Relaxed surfaces of CoPd3 (Pm-3m)

Miller indices refer to the conventional cell with roughly a = 3.9 Å. A slab's termination, or an adsorbate's site, needn't be the most stable one. Unless it was free, the lattice is the bulk crystal's, which may come from another functional.

A (111) slab (5 Co and 15 Pd atoms, net moment 15.5 μB), relaxed in r2SCAN:
20
Lattice="5.4409 0 0 2.7205 4.712 0 0 0 23.165" pbc="T T F"
Pd 4.093 2.363 7.131
Pd 6.789 2.363 7.131
Pd 5.441 4.698 7.131
Co 0 0 7.279
Co 5.441 3.141 9.3
Pd 1.367 0.789 9.374
Pd 4.074 0.789 9.374
Pd 2.72 3.133 9.374
Co 2.72 1.571 11.583
Pd 5.441 1.571 11.583
Pd 4.081 3.927 11.583
Pd 6.801 3.927 11.583
Pd 2.72 0.008 13.792
Pd 1.367 2.352 13.792
Pd 4.074 2.352 13.792
Co 0 0 13.865
Co 5.441 3.141 15.886
Pd 1.348 0.778 16.034
Pd 4.093 0.778 16.034
Pd 2.72 3.155 16.034

A (100) slab (3 Co and 9 Pd atoms, net moment 9.4 μB), relaxed in r2SCAN with the first 4 atoms held:
12
Lattice="3.8473 0 0 0 3.8473 0 0 0 23.8983" pbc="T T F"
Pd 1.924 0 10.987
Pd 0 1.924 10.987
Co 0 0 12.911
Pd 1.924 1.924 12.911
Pd 1.924 0 7.174
Pd 0 1.924 7.174
Co 0 0 8.975
Pd 1.924 1.924 9.078
Pd 1.924 0 14.833
Pd 0 1.924 14.833
Co 0 0 16.635
Pd 1.924 1.924 16.802

A (221) slab (16 Co and 48 Pd atoms, net moment 51.5 μB), relaxed in r2SCAN:
64
Lattice="5.4409 0 0 0 16.3228 0 0 0 24.5395" pbc="T T F"
Pd 1.407 1.304 7.234
Pd 4.034 1.304 7.234
Pd 2.72 7.215 7.851
Pd 0 15.397 7.851
Co 2.72 15.478 7.949
Co 0 7.136 8.029
Pd 1.377 4.959 8.375
Pd 4.064 4.959 8.375
Pd 1.346 13.189 8.429
Pd 4.095 13.189 8.429
Pd 0 2.728 9.022
Co 2.72 2.692 9.007
Pd 2.72 10.914 8.985
Co 0 10.937 9.171
Pd 1.344 8.704 9.597
Pd 4.097 8.704 9.597
Pd 1.343 0.482 9.807
Pd 4.098 0.482 9.807
Co 2.72 6.349 10.242
Co 0 14.491 10.323
Pd 0 6.315 10.368
Pd 2.72 14.507 10.4
Pd 1.358 4.01 10.961
Pd 4.083 4.01 10.961
Pd 1.369 12.243 10.993
Pd 4.072 12.243 10.993
Co 2.72 9.998 11.526
Pd 0 9.975 11.633
Co 0 1.819 11.672
Pd 2.72 1.793 11.741
Pd 1.362 7.736 12.213
Pd 4.079 7.736 12.213
Pd 1.362 15.841 12.327
Pd 4.079 15.841 12.327
Pd 2.72 5.462 12.799
Co 0 5.436 12.867
Pd 0 13.603 12.906
Co 2.72 13.579 13.014
Pd 1.369 11.334 13.547
Pd 4.072 11.334 13.547
Pd 1.358 3.245 13.578
Pd 4.083 3.245 13.578
Pd 2.72 9.071 14.14
Pd 0 0.94 14.172
Co 0 9.087 14.216
Co 2.72 0.906 14.297
Pd 1.343 6.773 14.732
Pd 4.098 6.773 14.732
Pd 1.344 14.874 14.942
Pd 4.097 14.874 14.942
Co 0 12.64 15.368
Pd 0 4.526 15.518
Co 2.72 4.562 15.533
Pd 2.72 12.664 15.554
Pd 1.346 10.388 16.11
Pd 4.095 10.388 16.11
Pd 1.377 2.296 16.165
Pd 4.064 2.296 16.165
Co 0 0.119 16.51
Co 2.72 8.099 16.591
Pd 2.72 0.039 16.688
Pd 0 8.18 16.689
Pd 1.407 5.951 17.305
Pd 4.034 5.951 17.305

A (211) slab (14 Co and 42 Pd atoms, net moment 45 μB), relaxed in r2SCAN:
56
Lattice="5.4409 0 0 0 13.3275 0 0 0 25.2746" pbc="T T F"
Pd 1.361 0.128 7.279
Pd 4.08 0.128 7.279
Pd 2.72 2.293 7.948
Pd 2.72 8.669 7.993
Co 0 2.207 8.093
Co 0 8.963 8.156
Pd 1.35 11.066 8.635
Pd 4.091 11.066 8.635
Pd 1.33 4.496 8.679
Pd 4.111 4.496 8.679
Pd 0 6.74 9.353
Co 2.72 0.043 9.485
Co 2.72 6.671 9.507
Pd 0 13.275 9.564
Pd 1.366 2.247 10.323
Pd 4.075 2.247 10.323
Pd 1.379 8.914 10.339
Pd 4.062 8.914 10.339
Co 0 4.49 10.971
Pd 2.72 4.476 11.02
Co 0 11.106 11.033
Pd 2.72 11.17 11.036
Pd 1.359 0.011 11.9
Pd 4.082 0.011 11.9
Pd 1.349 6.663 11.851
Pd 4.092 6.663 11.851
Pd 0 2.221 12.637
Co 2.72 2.221 12.637
Pd 0 8.885 12.637
Co 2.72 8.885 12.637
Pd 1.359 4.431 13.374
Pd 4.082 4.431 13.374
Pd 1.349 11.107 13.424
Pd 4.092 11.107 13.424
Pd 2.72 6.6 14.239
Co 0 6.664 14.241
Co 0 13.28 14.304
Pd 2.72 13.294 14.255
Pd 1.379 8.856 14.936
Pd 4.062 8.856 14.936
Pd 1.366 2.196 14.952
Pd 4.075 2.196 14.952
Pd 0 4.495 15.711
Co 2.72 4.399 15.79
Co 2.72 11.099 15.768
Pd 0 11.03 15.921
Pd 1.35 6.704 16.64
Pd 4.091 6.704 16.64
Pd 1.33 13.274 16.596
Pd 4.111 13.274 16.596
Co 0 8.808 17.119
Co 0 2.236 17.181
Pd 2.72 2.15 17.326
Pd 2.72 9.101 17.282
Pd 1.361 4.315 17.996
Pd 4.08 4.315 17.996
